Relaxed point defects in Y3Zn4Si4 (Immm)

Each is one defect in a periodic cell, named by the atoms that it adds and removes. Nearby atoms may have rearranged, and its site needn't be the most stable one. Unless it was free, the lattice is the bulk crystal's, which may come from another functional.

One Y vacancy (Si20Y14Zn20), relaxed in r2SCAN:
54
Lattice="-6.2152 3.3582 7.1208 -6.2152 3.3582 -7.1208 4.1435 -13.4327 0" pbc="T T T"
Y -2.059 -6.693 -5.293
Y -6.216 0.013 -5.286
Zn -4.135 -2.106 -4.85
Zn -4.134 -4.618 -4.817
Zn -4.139 2.088 -4.677
Si -6.21 -3.356 -4.067
Si -2.067 -3.344 -4.056
Si -2.064 -10.058 -3.991
Si -4.123 -6.766 -3.04
Si -4.141 -0.116 -3.046
Zn 1.819 -11.977 -2.288
Zn -1.808 -8.139 -2.287
Zn -6.178 -5.435 -2.289
Zn -5.998 1.436 -2.299
Zn -2.118 -5.518 -2.245
Zn -6.256 -1.166 -2.234
Zn -2.015 -1.165 -2.243
Y -4.13 -3.306 -1.81
Y -8.303 3.394 -1.795
Si 2.06 -11.261 0.025
Si -2.049 -8.857 0.026
Si 2.063 -8.855 0.024
Y -8.282 -6.68 0.005
Y -4.137 -6.721 0.004
Y 0.014 -6.732 0.017
Si -6.192 -4.577 0.038
Si -2.072 -4.561 0.011
Si -6.206 -2.138 0.004
Si -2.061 -2.125 0.012
Y -8.282 0.015 0.008
Y -4.146 0.046 0.018
Si -10.357 2.168 0.004
Si -6.197 2.17 0.025
Si -10.371 4.608 0.039
Y 0.005 -10.06 1.78
Y -4.132 -3.342 1.835
Y -8.289 3.365 1.829
Zn 2.082 -12.159 2.287
Zn -2.071 -7.96 2.287
Zn -2.068 -5.45 2.3
Zn -6.212 -1.222 2.271
Zn -2.064 -1.237 2.302
Zn -6.214 1.289 2.304
Zn -6.21 -5.416 2.442
Si -4.141 -6.7 3.129
Si -4.137 0.027 3.056
Si -2.081 -9.994 4.081
Si -2.066 -3.342 4.077
Si -6.208 -3.21 4.074
Zn -4.351 -4.761 4.822
Zn -4.17 2.109 4.833
Zn -4.092 -2.16 4.886
Y -2.045 -6.72 5.324
Y -6.218 -0.018 5.312

One Zn vacancy (Si20Y15Zn19), relaxed in r2SCAN:
54
Lattice="-6.2152 3.3582 7.1208 -6.2152 3.3582 -7.1208 4.1435 -13.4327 0" pbc="T T T"
Y -6.223 -0.015 -5.341
Y -2.074 -6.689 -5.203
Zn -4.126 -2.067 -4.871
Zn -4.112 -8.816 -4.827
Zn -4.129 -4.59 -4.803
Si -6.196 -3.318 -4.054
Si -2.062 -3.312 -4.102
Si -6.232 3.281 -4.099
Si -4.144 0.016 -3.097
Si -4.193 -6.727 -3.005
Zn 2.016 -12.144 -2.259
Zn -6.241 -5.458 -2.272
Zn -6.156 -1.256 -2.264
Zn -2.088 -1.252 -2.301
Zn -6.219 1.287 -2.295
Zn -2.069 -6.07 -2.048
Y -0.037 -9.929 -1.811
Y -4.103 -3.467 -1.823
Y -8.226 3.539 -1.839
Si -10.324 2.169 -0.056
Si 2.066 -11.25 0.021
Si -2.059 -8.764 -0.029
Si 2.113 -8.843 0.039
Si -6.261 -4.578 0.029
Si -2.072 -4.636 -0.032
Si -6.204 -2.159 0.012
Si -2.09 -2.189 -0.04
Y -8.249 0.042 -0.037
Y -4.144 0.018 -0.025
Y -0.041 -0.014 -0.042
Si -6.201 2.224 -0.022
Si -10.399 4.561 -0.029
Y -4.216 -6.729 0.065
Y 0.074 -6.714 0.063
Y 0.004 -10.042 1.82
Y -4.141 -3.413 1.791
Y -8.279 3.377 1.785
Zn -2.114 -1.271 2.233
Zn -6.202 1.27 2.23
Zn -2.065 -7.977 2.302
Zn -6.268 -5.461 2.339
Zn -2.073 -5.464 2.292
Zn -6.191 -1.249 2.284
Zn -10.364 5.438 2.266
Si -4.133 0.05 3.05
Si -4.166 -6.719 3.07
Si -2.112 -10.022 4.048
Si -2.039 -3.409 4.035
Si -6.162 -3.339 4.091
Zn -4.056 -2.034 4.751
Zn -4.226 2.099 4.818
Zn -4.123 -4.561 4.883
Y -2.077 -6.697 5.311
Y -6.27 -0.099 5.263

One Si vacancy (Si19Y15Zn20), relaxed in r2SCAN:
54
Lattice="-6.2152 3.3582 7.1208 -6.2152 3.3582 -7.1208 4.1435 -13.4327 0" pbc="T T T"
Y -2.085 -6.7 -5.323
Y -6.211 -0.003 -5.216
Zn -4.182 -4.619 -4.868
Zn -4.134 -8.803 -4.81
Zn -4.133 -2.094 -4.799
Zn -4.204 2.115 -4.777
Zn -2.069 -9.973 -4.058
Si -6.212 -3.327 -4.064
Si -2.101 -3.4 -4.045
Si -4.148 -6.738 -3.069
Si -4.131 0.046 -2.998
Zn -2.067 -8.082 -2.327
Zn -6.187 -5.461 -2.284
Zn -2.109 -5.499 -2.255
Zn -2.076 -1.277 -2.296
Zn -10.313 5.416 -2.26
Zn -6.233 -0.888 -2.162
Y -0.041 -10.242 -1.813
Y -4.175 -3.294 -1.809
Y -8.273 3.233 -1.787
Si 2.085 -11.289 0.003
Si -2.079 -8.903 0.019
Si 2.034 -8.877 -0.044
Y -8.263 -6.705 0.001
Y -4.126 -6.736 -0.006
Y -0.029 -6.742 -0.011
Si -6.199 -4.551 -0.012
Si -2.086 -4.567 0.015
Si -6.226 -2.094 -0.017
Si -2.05 -2.125 0.028
Y -8.344 -0.001 0.045
Y -4.121 0.014 0.049
Si -10.384 2.138 0.039
Si -6.23 2.078 0.01
Si -10.351 4.556 0.043
Y -0.02 -10.086 1.823
Y -4.155 -3.301 1.798
Y -8.277 3.371 1.848
Zn -2.051 -7.951 2.27
Zn -6.213 -5.439 2.293
Zn -2.102 -5.433 2.316
Zn -6.233 -1.253 2.305
Zn -6.241 1.271 2.329
Zn -2.007 -1.249 2.367
Si -4.143 -6.765 3.061
Si -4.149 0.001 3.077
Si -6.238 -3.335 4.045
Si -2.112 -3.348 4.084
Si -6.182 3.325 4.099
Zn -4.201 -4.692 4.739
Zn -4.091 -8.826 4.836
Zn -4.172 -2.143 4.868
Y -2.037 -6.697 5.294
Y -6.217 -0.003 5.324
